Relaxed point defects in ZnMoO4 (P2/c)

Each is one defect in a periodic cell, named by the atoms that it adds and removes. Nearby atoms may have rearranged, and its site needn't be the most stable one. Unless it was free, the lattice is the bulk crystal's, which may come from another functional.

Al in place of one Zn atom (AlMo40O160Zn39, charge +1), loosely relaxed in r2SCAN:
240
Lattice="-14.0404 0 4.8712 -4.6467 0 -14.6071 -9.3436 -11.4836 -4.8679" pbc="T T T"
Al -13.993 -10.494 -18.257
O -15.218 -9.317 -17.406
O -12.923 -10.692 -16.694
O -12.683 -7.983 -16.721
O -17.507 -10.774 -16.594
Mo -16.314 -9.706 -15.842
Mo -11.685 -9.692 -15.828
Zn -14.003 -6.788 -15.804
O -24.52 -10.775 -15.05
O -19.818 -10.773 -15.071
O -15.134 -10.789 -15.085
O -10.465 -5.036 -15.071
O -19.993 -8.006 -14.899
O -15.308 -8.02 -14.914
O -10.661 -8.028 -14.913
O -22.037 -9.213 -14.313
O -17.335 -9.245 -14.337
O -12.694 -9.226 -14.322
O -7.985 -3.443 -14.307
O -17.524 -6.467 -14.155
O -12.85 -6.448 -14.134
Zn -23.35 -10.402 -13.381
Zn -18.68 -10.406 -13.388
Zn -14.008 -10.419 -13.381
Mo -21.017 -7.522 -13.389
Mo -16.328 -7.534 -13.393
Mo -11.663 -7.526 -13.382
Zn -13.998 -4.659 -13.384
Zn -9.32 -4.648 -13.399
Mo -11.66 -1.777 -13.389
Mo -6.958 -1.752 -13.391
O -5.741 -0.597 -12.698
O -19.827 -6.443 -12.635
O -15.15 -6.447 -12.638
O -10.47 -6.447 -12.642
O -10.465 -0.698 -12.639
O -24.691 -9.215 -12.453
O -20.007 -9.215 -12.466
O -15.324 -9.22 -12.47
O -10.654 -9.219 -12.472
O -15.326 -3.47 -12.458
O -10.643 -3.469 -12.462
O -22.041 -8.003 -11.879
O -17.36 -8.007 -11.889
O -12.685 -8.004 -11.876
O -12.682 -2.261 -11.879
O -7.971 -2.216 -11.881
O -22.226 -10.774 -11.701
O -17.536 -10.773 -11.708
O -12.86 -10.777 -11.705
O -22.214 -5.03 -11.703
O -17.539 -5.029 -11.708
O -12.861 -5.032 -11.705
O -8.175 -5.008 -11.717
Mo -21.029 -9.697 -10.952
Mo -16.345 -9.699 -10.952
Mo -11.67 -9.702 -10.954
Zn -23.367 -6.82 -10.951
Zn -18.682 -6.815 -10.954
Zn -14.011 -6.807 -10.953
Zn -9.329 -6.807 -10.957
Mo -11.669 -3.952 -10.954
Mo -21.025 -3.949 -10.955
Mo -16.358 -3.944 -10.957
Mo -6.98 -3.943 -10.952
Zn -14.001 -1.069 -10.955
Zn -9.338 -1.068 -10.955
Zn -4.672 -1.073 -10.944
O -24.553 -10.785 -10.217
O -19.836 -10.771 -10.198
O -15.153 -10.772 -10.197
O -19.832 -5.02 -10.197
O -15.164 -5.009 -10.191
O -10.477 -5.032 -10.203
O -20.011 -8.003 -10.03
O -15.332 -8 -10.034
O -10.654 -8.004 -10.032
O -10.657 -2.26 -10.03
O -5.977 -2.26 -10.029
O -19.989 -2.239 -10.025
O -15.367 -2.217 -10.028
O -8.012 -3.468 -9.451
O -22.052 -9.213 -9.442
O -17.366 -9.212 -9.443
O -12.685 -9.22 -9.435
O -12.695 -3.47 -9.445
O -17.382 -3.436 -9.443
O -22.222 -6.441 -9.272
O -17.54 -6.439 -9.274
O -12.868 -6.448 -9.267
O -8.189 -6.447 -9.271
O -12.874 -0.7 -9.27
O -8.189 -0.702 -9.278
O -3.509 -0.693 -9.292
O -17.597 -0.598 -9.21
Zn -23.375 -10.409 -8.527
Zn -18.691 -10.405 -8.517
Zn -14.006 -10.413 -8.508
Mo -21.029 -7.517 -8.518
Mo -16.35 -7.518 -8.519
Mo -11.676 -7.526 -8.526
Zn -18.69 -4.657 -8.517
Zn -14.019 -4.651 -8.51
Zn -9.338 -4.658 -8.524
Mo -16.381 -1.753 -8.517
Mo -11.678 -1.777 -8.519
Mo -7.002 -1.776 -8.516
O -19.839 -6.44 -7.762
O -15.157 -6.442 -7.764
O -10.488 -6.448 -7.774
O -15.182 -0.701 -7.758
O -10.487 -0.702 -7.764
O -5.806 -0.703 -7.766
O -20.014 -9.212 -7.593
O -15.327 -9.214 -7.595
O -10.645 -9.226 -7.586
O -10.663 -3.471 -7.597
O -5.984 -3.475 -7.597
O -19.997 -3.435 -7.594
O -15.353 -3.445 -7.602
O -22.048 -8 -7.003
O -17.368 -8.004 -7.007
O -12.677 -8.027 -6.994
O -8.031 -8.02 -6.994
O -12.699 -2.265 -7.009
O -8.02 -2.263 -7.01
O -17.39 -2.24 -7.012
O -22.227 -10.772 -6.839
O -17.544 -10.772 -6.838
O -12.826 -10.784 -6.819
O -17.547 -5.021 -6.839
O -12.873 -5.036 -6.837
O -8.195 -5.03 -6.843
Mo -21.034 -9.699 -6.085
Mo -16.35 -9.697 -6.085
Mo -11.653 -9.69 -6.079
Zn -18.696 -6.817 -6.081
Zn -14.012 -6.82 -6.086
Zn -9.333 -6.786 -6.102
Mo -11.682 -3.955 -6.084
Mo -6.999 -3.96 -6.083
Mo -16.353 -3.95 -6.082
Zn -14.016 -1.077 -6.083
Zn -9.343 -1.07 -6.083
Zn -4.664 -1.073 -6.081
O -24.52 -10.777 -5.331
O -19.843 -10.773 -5.328
O -15.153 -10.774 -5.335
O -19.841 -5.03 -5.33
O -15.164 -5.031 -5.334
O -10.488 -5.03 -5.329
O -5.817 -5.047 -5.33
O -10.416 -10.691 -5.214
O -15.338 -8.003 -5.158
O -10.655 -7.982 -5.186
O -15.345 -2.261 -5.165
O -10.669 -2.261 -5.161
O -5.986 -2.268 -5.164
O -20.019 -8.008 -5.147
O -22.055 -9.219 -4.567
O -17.372 -9.216 -4.57
O -12.689 -9.214 -4.584
O -17.38 -3.471 -4.576
O -12.703 -3.474 -4.574
O -8.021 -3.474 -4.574
O -8.12 -9.318 -4.502
O -12.858 -6.453 -4.398
O -8.213 -6.461 -4.403
O -17.552 -6.444 -4.401
O -12.883 -0.701 -4.403
O -8.196 -0.703 -4.404
O -3.518 -0.703 -4.4
Zn -23.371 -10.417 -3.656
Zn -14.03 -10.398 -3.655
Mo -11.655 -7.529 -3.674
Zn -4.668 -4.664 -3.655
Mo -16.369 -1.777 -3.652
Mo -11.688 -1.778 -3.65
Mo -7.004 -1.779 -3.65
Zn -18.697 -10.409 -3.648
Mo -21.052 -7.534 -3.644
Mo -16.362 -7.522 -3.647
Mo -7.037 -7.53 -3.627
Zn -18.698 -4.67 -3.642
Zn -14.025 -4.662 -3.645
Zn -9.347 -4.657 -3.649
O -19.855 -6.467 -2.883
O -15.159 -6.454 -2.895
O -10.479 -6.46 -2.896
O -5.834 -6.455 -2.903
O -15.175 -0.702 -2.901
O -10.496 -0.704 -2.895
O -5.809 -0.703 -2.898
O -20.043 -9.246 -2.7
O -15.343 -9.212 -2.722
O -15.351 -3.471 -2.729
O -10.672 -3.473 -2.726
O -5.989 -3.475 -2.727
O -12.646 -8.041 -2.152
O -17.387 -8.006 -2.137
O -17.385 -2.26 -2.143
O -12.706 -2.267 -2.137
O -8.024 -2.262 -2.139
O -3.346 -2.261 -2.136
O -22.246 -10.789 -1.953
O -17.561 -10.774 -1.965
O -17.558 -5.036 -1.965
O -12.876 -5.046 -1.971
O -8.203 -5.031 -1.971
Mo -21.064 -9.706 -1.195
Mo -16.366 -9.698 -1.214
Zn -18.724 -6.837 -1.2
Zn -14.009 -6.836 -1.23
Mo -16.367 -3.961 -1.215
Mo -11.692 -3.96 -1.218
Mo -7.01 -3.956 -1.216
Zn -14.029 -1.072 -1.221
Zn -9.348 -1.072 -1.216
Zn -4.675 -1.077 -1.218
O -15.175 -5.036 -0.465
O -10.496 -5.03 -0.457
O -20.087 -8.042 -0.278
O -15.348 -2.26 -0.287
O -10.672 -2.263 -0.291
O -5.992 -2.265 -0.292
O -17.381 -3.471 0.299
O -12.708 -3.474 0.295
O -8.028 -3.471 0.297
O -17.574 -6.455 0.465
O -12.886 -0.703 0.464
O -8.205 -0.702 0.464
O -3.51 -0.699 0.457
Zn -14.034 -4.669 1.211
Mo -16.363 -1.777 1.223
Mo -11.691 -1.776 1.215
O -15.183 -0.692 1.991
O -10.503 -0.702 1.976
O -15.351 -3.471 2.146
O -12.715 -2.26 2.728
Zn -14.019 -1.072 3.644

Al in place of one Zn atom (AlMo16O64Zn15, charge +1), loosely relaxed in HSE06:
96
Lattice="9.3536 -5.7418 -0.0013 -9.3536 -5.7418 0.0013 0.0201 -5.7418 -9.7385" pbc="T T T"
O -3.319 -14.95 -9.468
O -3.322 -9.18 -9.453
O 1.348 -9.173 -9.455
O 1.255 -15.056 -9.382
O 1.164 -12.212 -9.263
O 5.86 -12.215 -9.271
O -3.483 -12.206 -9.247
O 1.125 -6.35 -9.197
Al 0.017 -16.22 -8.522
Mo -2.289 -13.272 -8.543
Mo 2.325 -13.273 -8.5
Zn -4.648 -10.375 -8.521
Zn 0.018 -10.367 -8.522
Zn 4.685 -10.375 -8.523
Mo -2.293 -7.496 -8.523
Mo 2.329 -7.496 -8.522
O -5.824 -12.215 -7.774
O -1.128 -12.212 -7.782
O 3.52 -12.207 -7.798
O -1.089 -6.35 -7.848
O -1.218 -15.057 -7.663
O -5.999 -9.209 -7.575
O -1.311 -9.173 -7.589
O 3.358 -9.181 -7.591
O 1.339 -13.727 -7
O 6.087 -8.053 -7.032
O -3.295 -7.966 -7.02
O 1.337 -7.985 -7.026
O 1.097 -4.938 -6.953
O 5.868 -10.767 -6.847
O -3.5 -10.748 -6.835
O 1.178 -10.736 -6.834
Zn 0.005 -12.549 -6.075
Mo -7.022 -9.694 -6.097
Mo -2.322 -9.689 -6.087
Mo 2.365 -9.687 -6.088
Mo 7.044 -9.711 -6.107
Zn 4.714 -6.868 -6.101
Zn -4.681 -6.84 -6.091
Zn -0.005 -6.83 -6.082
O -5.87 -10.785 -5.372
O -1.144 -10.758 -5.357
O 3.538 -10.769 -5.363
O -1.137 -5.041 -5.366
O -6.011 -8.043 -5.17
O 8.043 -8.025 -5.159
O -1.322 -8.015 -5.146
O 3.361 -8.019 -5.147
O -8.018 -9.23 -4.595
O -3.337 -9.23 -4.586
O 1.35 -9.215 -4.584
O 6.039 -9.25 -4.609
O 1.178 -12.205 -4.388
O -3.516 -6.484 -4.386
O 1.177 -6.461 -4.4
O 5.846 -6.485 -4.405
Zn -4.668 -10.432 -3.652
Zn 0.019 -10.4 -3.655
Zn 4.685 -10.404 -3.654
Mo -7.005 -7.54 -3.656
Mo 2.334 -7.541 -3.65
Mo 7.036 -7.54 -3.657
Zn -0.003 -4.659 -3.65
Mo -2.332 -7.539 -3.649
O -1.159 -12.203 -2.906
O -5.82 -6.484 -2.92
O -1.161 -6.461 -2.919
O 3.524 -6.486 -2.903
O 3.331 -9.25 -2.697
O -5.999 -9.231 -2.718
O -1.319 -9.228 -2.709
O -1.333 -3.473 -2.722
O 6.009 -8.018 -2.16
O 1.339 -2.274 -2.16
O -3.326 -8.041 -2.134
O 1.327 -8.025 -2.148
O 1.153 -10.782 -1.939
O -3.522 -5.027 -1.942
O 1.16 -5.017 -1.947
O 5.886 -5.042 -1.934
Mo -2.316 -9.694 -1.208
Mo 2.326 -9.712 -1.199
Zn 4.654 -6.869 -1.205
Zn -4.657 -6.839 -1.213
Zn 0.012 -6.807 -1.231
Mo -2.349 -3.945 -1.217
Mo 2.34 -3.947 -1.219
Zn 0.021 -1.089 -1.225
O -5.852 -5.026 -0.458
O -1.163 -4.994 -0.47
O 3.516 -5.007 -0.47
O -1.081 -10.678 -0.352
O 3.283 -8.054 -0.275
O -1.323 -7.985 -0.305
O -1.32 -2.243 -0.281
O 3.312 -2.225 -0.286

Al in place of one Zn atom (AlMo16O64Zn15, atomic moments summing to 0.9 μB), loosely relaxed in HSE06:
96
Lattice="9.3536 -5.7418 -0.0013 -9.3536 -5.7418 0.0013 0.0201 -5.7418 -9.7385" pbc="T T T"
O -3.308 -14.958 -9.467
O 1.329 -9.177 -9.485
O 1.261 -15.044 -9.382
O -3.354 -9.217 -9.444
O -3.442 -12.231 -9.271
O 1.165 -12.206 -9.264
O 5.845 -12.223 -9.264
O 1.054 -6.297 -9.188
Mo -2.263 -13.29 -8.554
Al 0.067 -16.27 -8.54
Mo 2.322 -13.272 -8.499
Zn -4.702 -10.438 -8.508
Zn 0.017 -10.356 -8.526
Zn 4.68 -10.365 -8.526
Mo -2.311 -7.51 -8.512
Mo 2.343 -7.508 -8.5
O -1.111 -12.217 -7.788
O 3.515 -12.198 -7.795
O -5.733 -12.132 -7.816
O -1.126 -6.369 -7.828
O -1.194 -15.093 -7.669
O -6.002 -9.189 -7.571
O -1.319 -9.179 -7.591
O 3.377 -9.168 -7.561
O 1.335 -13.721 -7.002
O 6.117 -8.063 -7.04
O -3.312 -7.978 -7.006
O 1.312 -8.007 -7.001
O 1.102 -4.944 -6.932
O -3.48 -10.753 -6.828
O 5.873 -10.769 -6.846
O 1.172 -10.744 -6.839
Zn 4.685 -6.881 -6.163
Zn 0.006 -12.54 -6.073
Mo -7.018 -9.689 -6.099
Mo -2.326 -9.687 -6.082
Mo 2.348 -9.675 -6.093
Mo 7.061 -9.714 -6.117
Zn -4.689 -6.83 -6.088
Zn 0.01 -6.835 -6.082
O -5.868 -10.772 -5.366
O -1.141 -10.759 -5.352
O 3.528 -10.756 -5.361
O -1.13 -5.042 -5.356
O -6.013 -8.034 -5.174
O 8.051 -8.028 -5.156
O -1.321 -8.011 -5.142
O 3.363 -8.014 -5.135
O 6.046 -9.258 -4.617
O -8.02 -9.221 -4.598
O -3.339 -9.233 -4.581
O 1.346 -9.211 -4.575
O 1.173 -12.2 -4.39
O -3.515 -6.485 -4.387
O 1.176 -6.46 -4.392
O 5.846 -6.504 -4.42
Zn -4.675 -10.433 -3.652
Zn 0.018 -10.405 -3.658
Zn 4.674 -10.39 -3.659
Mo -7.01 -7.541 -3.656
Mo 7.035 -7.549 -3.655
Mo -2.332 -7.538 -3.648
Mo 2.342 -7.537 -3.647
Zn 0.009 -4.643 -3.635
O -1.161 -12.223 -2.89
O -5.822 -6.48 -2.932
O -1.163 -6.459 -2.917
O 3.531 -6.475 -2.905
O -5.997 -9.224 -2.73
O -1.315 -9.229 -2.716
O 3.33 -9.234 -2.7
O -1.348 -3.481 -2.715
O 5.995 -8.021 -2.158
O 1.332 -2.27 -2.174
O -3.321 -8.04 -2.136
O 1.327 -8.012 -2.145
O 1.143 -10.764 -1.954
O -3.532 -5.034 -1.95
O 1.17 -5.002 -1.949
O 5.894 -5.044 -1.94
Mo -2.308 -9.697 -1.211
Mo 2.313 -9.702 -1.201
Zn -4.681 -6.864 -1.21
Zn 4.647 -6.863 -1.2
Zn 0.022 -6.785 -1.238
Mo -2.373 -3.95 -1.207
Mo 2.359 -3.931 -1.204
Zn 0.058 -1.099 -1.158
O -5.861 -5.033 -0.506
O -1.173 -4.996 -0.472
O 3.529 -5.025 -0.47
O -1.092 -10.677 -0.351
O 3.283 -8.05 -0.27
O -1.302 -7.994 -0.32
O -1.353 -2.255 -0.274
O 3.336 -2.263 -0.312

Ga in place of one Zn atom (GaMo16O64Zn15, charge +1), relaxed in r2SCAN:
96
Lattice="9.3536 -5.7418 -0.0013 -9.3536 -5.7418 0.0013 0.0201 -5.7418 -9.7385" pbc="T T T"
O -3.335 -14.957 -9.458
O 1.282 -15.012 -9.398
O -3.334 -9.197 -9.442
O 1.338 -9.194 -9.448
O -3.5 -12.19 -9.267
O 1.156 -12.189 -9.277
O 5.841 -12.198 -9.285
O 1.136 -6.379 -9.24
Ga 0.017 -16.202 -8.523
Mo -2.294 -13.264 -8.538
Mo 2.332 -13.264 -8.508
Zn -4.648 -10.395 -8.517
Zn 0.018 -10.387 -8.522
Zn 4.683 -10.395 -8.527
Mo -2.313 -7.511 -8.524
Mo 2.349 -7.512 -8.52
O -5.805 -12.198 -7.761
O -1.119 -12.188 -7.767
O 3.537 -12.191 -7.777
O -1.1 -6.378 -7.806
O -1.244 -15.011 -7.645
O -5.984 -9.217 -7.585
O -1.302 -9.193 -7.597
O 3.37 -9.196 -7.603
O 1.328 -13.737 -6.998
O -3.322 -7.984 -7.01
O 1.331 -7.995 -7.016
O 6.057 -8.034 -7.018
O 5.844 -10.779 -6.858
O 1.118 -4.993 -6.905
O -3.512 -10.775 -6.843
O 1.164 -10.763 -6.845
Zn 0.007 -12.548 -6.077
Mo -6.999 -9.694 -6.081
Mo -2.321 -9.701 -6.086
Mo 2.36 -9.697 -6.088
Mo 7.019 -9.707 -6.086
Zn -4.678 -6.829 -6.092
Zn 0.004 -6.822 -6.088
Zn 4.71 -6.842 -6.093
O -5.832 -10.791 -5.341
O -1.129 -10.776 -5.334
O 3.548 -10.784 -5.343
O -1.135 -5.043 -5.349
O -5.996 -8.03 -5.173
O -1.308 -8.009 -5.161
O 3.368 -8.009 -5.163
O 8.046 -8.016 -5.163
O -8.025 -9.222 -4.578
O -3.346 -9.228 -4.577
O 1.337 -9.216 -4.574
O 6.009 -9.242 -4.587
O 1.162 -12.187 -4.401
O -3.528 -6.462 -4.408
O 5.836 -6.462 -4.413
O 1.158 -6.436 -4.417
Zn -4.668 -10.428 -3.653
Zn 4.685 -10.436 -3.654
Mo -2.327 -7.529 -3.656
Mo 2.334 -7.524 -3.659
Zn 0 -4.664 -3.655
Zn 0.016 -10.403 -3.649
Mo -7.009 -7.53 -3.649
Mo 7.037 -7.525 -3.647
O -1.14 -12.178 -2.889
O -5.809 -6.462 -2.898
O 3.535 -6.462 -2.895
O -1.145 -6.443 -2.905
O -5.99 -9.228 -2.728
O -1.312 -9.22 -2.726
O 3.361 -9.243 -2.72
O -1.321 -3.474 -2.732
O -3.341 -8.028 -2.131
O 1.324 -8.016 -2.144
O 6.002 -8.008 -2.143
O 1.326 -2.268 -2.144
O 1.151 -10.784 -1.957
O -3.532 -5.042 -1.962
O 1.146 -5.034 -1.971
O 5.85 -5.048 -1.966
Mo -2.338 -9.691 -1.222
Mo 2.351 -9.707 -1.221
Zn -4.66 -6.828 -1.211
Zn 0.011 -6.806 -1.228
Zn 4.659 -6.842 -1.213
Mo -2.343 -3.955 -1.219
Mo 2.338 -3.96 -1.22
Zn 0.012 -1.082 -1.217
O -1.148 -5.021 -0.461
O 3.529 -5.034 -0.462
O -1.103 -10.733 -0.401
O -5.828 -5.039 -0.448
O -1.31 -7.994 -0.308
O 3.314 -8.035 -0.289
O -1.315 -2.254 -0.29
O 3.338 -2.243 -0.296

Ga in place of one Zn atom (GaMo16O64Zn15, charge -1), relaxed in r2SCAN:
96
Lattice="9.3536 -5.7418 -0.0013 -9.3536 -5.7418 0.0013 0.0201 -5.7418 -9.7385" pbc="T T T"
O -3.325 -14.95 -9.452
O -3.342 -9.204 -9.455
O 1.33 -9.2 -9.458
O 1.287 -15.011 -9.419
O -3.499 -12.194 -9.299
O 1.158 -12.196 -9.282
O 5.839 -12.174 -9.268
O 1.129 -6.387 -9.248
Ga 0.024 -16.228 -8.528
Mo -2.309 -13.273 -8.544
Mo 2.347 -13.274 -8.516
Zn -4.673 -10.411 -8.532
Zn 0.021 -10.405 -8.528
Zn 4.713 -10.407 -8.522
Mo -2.312 -7.524 -8.533
Mo 2.352 -7.525 -8.522
O -5.796 -12.174 -7.789
O -1.116 -12.2 -7.777
O 3.54 -12.196 -7.76
O -1.089 -6.39 -7.806
O -1.243 -15.014 -7.637
O -5.985 -9.209 -7.603
O -1.29 -9.202 -7.599
O 3.384 -9.203 -7.6
O 1.321 -13.755 -7.016
O -3.328 -7.998 -7.015
O 1.325 -8.024 -7.018
O 6.047 -8.022 -7.024
O -3.512 -10.773 -6.866
O 1.166 -10.776 -6.858
O 1.124 -5.039 -6.882
O 5.839 -10.779 -6.845
Zn 0.004 -12.557 -6.089
Mo -7.001 -9.69 -6.085
Mo -2.32 -9.699 -6.099
Mo 2.355 -9.699 -6.097
Mo 7.031 -9.699 -6.082
Zn -4.664 -6.824 -6.094
Zn 0.023 -6.811 -6.101
Zn 4.687 -6.806 -6.109
O -5.803 -10.803 -5.354
O -1.129 -10.784 -5.343
O 3.542 -10.784 -5.345
O -1.126 -5.034 -5.335
O -5.977 -8.029 -5.157
O -1.3 -8.002 -5.173
O 3.374 -8.017 -5.174
O 8.044 -8.018 -5.167
O -8.031 -9.21 -4.579
O -3.338 -9.218 -4.59
O 1.331 -9.223 -4.586
O 6 -9.225 -4.58
O 1.155 -12.189 -4.422
O 5.83 -6.454 -4.42
O -3.52 -6.447 -4.414
O 1.166 -6.439 -4.417
Zn -4.663 -10.418 -3.658
Zn 0.006 -10.425 -3.661
Zn 4.691 -10.428 -3.663
Mo -7.009 -7.53 -3.654
Mo -2.323 -7.529 -3.664
Mo 2.353 -7.529 -3.664
Mo 7.021 -7.53 -3.654
Zn 0.017 -4.674 -3.656
O -1.143 -12.181 -2.904
O 3.545 -6.455 -2.899
O -5.812 -6.449 -2.906
O -1.133 -6.446 -2.898
O -5.992 -9.219 -2.727
O -1.298 -9.211 -2.739
O 3.375 -9.23 -2.74
O -1.308 -3.479 -2.729
O -3.355 -8.026 -2.161
O 1.331 -8.017 -2.154
O 6.001 -8.015 -2.146
O 1.324 -2.26 -2.145
O 1.148 -10.776 -1.98
O 5.826 -5.061 -1.962
O -3.521 -5.04 -1.974
O 1.151 -5.04 -1.976
Mo -2.326 -9.69 -1.232
Mo 2.347 -9.699 -1.237
Zn -4.673 -6.823 -1.225
Zn 0.014 -6.815 -1.231
Zn 4.687 -6.801 -1.211
Mo -2.333 -3.956 -1.22
Mo 2.343 -3.957 -1.219
Zn 0 -1.072 -1.215
O -5.818 -5.04 -0.473
O -1.145 -5.035 -0.461
O 3.535 -5.03 -0.45
O -1.101 -10.781 -0.434
O -1.299 -8.013 -0.305
O 3.329 -8.023 -0.298
O -1.305 -2.283 -0.299
O 3.349 -2.256 -0.302

Ga in place of one Zn atom (GaMo16O64Zn15, atomic moments summing to 0.9 μB), relaxed in r2SCAN:
96
Lattice="9.3536 -5.7418 -0.0013 -9.3536 -5.7418 0.0013 0.0201 -5.7418 -9.7385" pbc="T T T"
O -3.332 -14.952 -9.451
O 1.333 -9.197 -9.45
O 1.283 -15.009 -9.404
O -3.343 -9.2 -9.448
O -3.5 -12.193 -9.277
O 1.157 -12.191 -9.277
O 5.837 -12.183 -9.273
O 1.132 -6.382 -9.239
Ga 0.018 -16.213 -8.522
Mo -2.3 -13.269 -8.537
Mo 2.336 -13.27 -8.507
Zn -4.662 -10.402 -8.522
Zn 0.018 -10.391 -8.522
Zn 4.698 -10.401 -8.523
Mo -2.313 -7.518 -8.527
Mo 2.349 -7.518 -8.517
O -5.8 -12.184 -7.771
O -1.12 -12.191 -7.767
O 3.536 -12.194 -7.767
O -1.095 -6.381 -7.805
O -1.246 -15.009 -7.641
O -5.985 -9.211 -7.592
O -1.297 -9.197 -7.593
O 3.378 -9.2 -7.596
O 1.32 -13.742 -7.005
O -3.327 -7.992 -7.008
O 1.325 -8.011 -7.013
O 6.051 -8.028 -7.016
O -3.514 -10.774 -6.852
O 1.118 -5.017 -6.889
O 1.164 -10.768 -6.848
O 5.841 -10.781 -6.848
Zn 0.003 -12.547 -6.078
Mo -7.001 -9.69 -6.08
Mo -2.325 -9.699 -6.09
Mo 2.357 -9.697 -6.09
Mo 7.022 -9.701 -6.083
Zn -4.671 -6.828 -6.09
Zn 0.009 -6.815 -6.094
Zn 4.697 -6.83 -6.1
O -5.818 -10.796 -5.344
O -1.132 -10.777 -5.335
O 3.543 -10.784 -5.341
O -1.132 -5.036 -5.343
O -5.988 -8.026 -5.161
O -1.306 -8.004 -5.163
O 3.369 -8.014 -5.164
O 8.045 -8.015 -5.16
O -8.032 -9.211 -4.574
O -3.344 -9.223 -4.581
O 1.334 -9.217 -4.576
O 6.003 -9.236 -4.582
O 1.157 -12.183 -4.406
O -3.524 -6.456 -4.407
O 5.831 -6.461 -4.415
O 1.161 -6.436 -4.414
Zn -4.668 -10.426 -3.652
Zn 0.01 -10.404 -3.651
Zn 4.685 -10.435 -3.654
Mo -2.324 -7.528 -3.655
Mo 2.34 -7.525 -3.66
Zn 0.006 -4.662 -3.655
Mo -7.013 -7.529 -3.65
Mo 7.029 -7.526 -3.648
O -1.144 -12.178 -2.892
O -5.813 -6.457 -2.898
O 3.539 -6.461 -2.892
O -1.139 -6.44 -2.9
O -5.993 -9.224 -2.724
O -1.305 -9.21 -2.73
O 3.367 -9.237 -2.726
O -1.318 -3.475 -2.729
O -3.349 -8.025 -2.144
O 1.325 -8.014 -2.147
O 6.001 -8.013 -2.143
O 1.322 -2.262 -2.143
O 1.148 -10.777 -1.963
O 5.835 -5.054 -1.961
O -3.527 -5.042 -1.965
O 1.148 -5.034 -1.97
Mo -2.336 -9.689 -1.224
Mo 2.349 -9.702 -1.225
Zn -4.667 -6.828 -1.214
Zn 0.014 -6.804 -1.228
Zn 4.672 -6.829 -1.207
Mo -2.341 -3.955 -1.215
Mo 2.342 -3.956 -1.215
Zn 0.007 -1.074 -1.212
O -5.824 -5.04 -0.458
O -1.148 -5.026 -0.457
O 3.53 -5.032 -0.453
O -1.101 -10.758 -0.418
O -1.303 -7.999 -0.302
O 3.319 -8.029 -0.291
O -1.309 -2.27 -0.292
O 3.343 -2.25 -0.297

Ga in place of one Zn atom (GaMo16O64Zn15, charge +1), loosely relaxed in HSE06:
96
Lattice="9.3536 -5.7418 -0.0013 -9.3536 -5.7418 0.0013 0.0201 -5.7418 -9.7385" pbc="T T T"
O -3.321 -14.954 -9.469
O -3.323 -9.19 -9.45
O 1.351 -9.188 -9.457
O 1.288 -15.013 -9.404
O -3.486 -12.208 -9.251
O 1.168 -12.206 -9.261
O 5.857 -12.214 -9.269
O 1.144 -6.388 -9.222
Ga 0.018 -16.179 -8.522
Mo -2.292 -13.268 -8.538
Mo 2.328 -13.271 -8.504
Zn -4.646 -10.384 -8.518
Zn 0.018 -10.374 -8.522
Zn 4.683 -10.384 -8.526
Mo -2.308 -7.511 -8.524
Mo 2.345 -7.511 -8.521
O -5.82 -12.213 -7.777
O -1.131 -12.204 -7.784
O 3.523 -12.209 -7.794
O -1.107 -6.387 -7.823
O -1.252 -15.012 -7.64
O -5.995 -9.214 -7.574
O -1.313 -9.188 -7.587
O 3.359 -9.191 -7.594
O 1.339 -13.737 -7.006
O -3.308 -7.984 -7.022
O 1.342 -7.997 -7.026
O 6.074 -8.042 -7.029
O 1.122 -4.973 -6.9
O -3.5 -10.759 -6.829
O 5.86 -10.763 -6.842
O 1.178 -10.746 -6.829
Zn 0.005 -12.557 -6.076
Mo -7.004 -9.691 -6.086
Mo -2.322 -9.697 -6.087
Mo 2.361 -9.691 -6.088
Mo 7.02 -9.702 -6.086
Zn 4.713 -6.857 -6.096
Zn -4.678 -6.841 -6.091
Zn 0.003 -6.831 -6.087
O -5.851 -10.776 -5.359
O -1.143 -10.76 -5.352
O 3.536 -10.768 -5.36
O -1.148 -5.027 -5.363
O -6.01 -8.036 -5.167
O -1.321 -8.012 -5.151
O 3.357 -8.012 -5.154
O 8.035 -8.02 -5.152
O -8.013 -9.221 -4.589
O -3.335 -9.224 -4.587
O 1.35 -9.213 -4.583
O 6.023 -9.241 -4.598
O 1.177 -12.204 -4.386
O -3.515 -6.479 -4.39
O 1.172 -6.454 -4.4
O 5.847 -6.48 -4.398
Zn -4.668 -10.418 -3.653
Zn 0.016 -10.395 -3.652
Zn 4.685 -10.425 -3.653
Mo -2.329 -7.535 -3.654
Mo 2.334 -7.531 -3.659
Zn 0.001 -4.654 -3.653
Mo -7.009 -7.536 -3.649
Mo 7.036 -7.53 -3.649
O -1.154 -12.196 -2.906
O -5.822 -6.479 -2.917
O -1.16 -6.46 -2.921
O 3.523 -6.48 -2.91
O -6.002 -9.225 -2.717
O -1.323 -9.219 -2.716
O 3.348 -9.241 -2.708
O -1.333 -3.471 -2.722
O 1.334 -8.02 -2.155
O 6.013 -8.012 -2.153
O 1.337 -2.271 -2.155
O -3.328 -8.034 -2.137
O 1.16 -5.019 -1.952
O 1.163 -10.768 -1.942
O -3.52 -5.026 -1.945
O 5.867 -5.033 -1.947
Mo -2.334 -9.69 -1.221
Mo 2.351 -9.704 -1.221
Zn 4.656 -6.858 -1.211
Zn -4.661 -6.84 -1.213
Zn 0.011 -6.815 -1.23
Mo 2.339 -3.954 -1.22
Mo -2.345 -3.95 -1.217
Zn 0.013 -1.09 -1.219
O -5.844 -5.024 -0.463
O -1.162 -5.004 -0.476
O 3.516 -5.018 -0.476
O -1.106 -10.713 -0.405
O -1.324 -7.995 -0.299
O 3.295 -8.042 -0.277
O -1.327 -2.255 -0.28
O 3.325 -2.243 -0.284
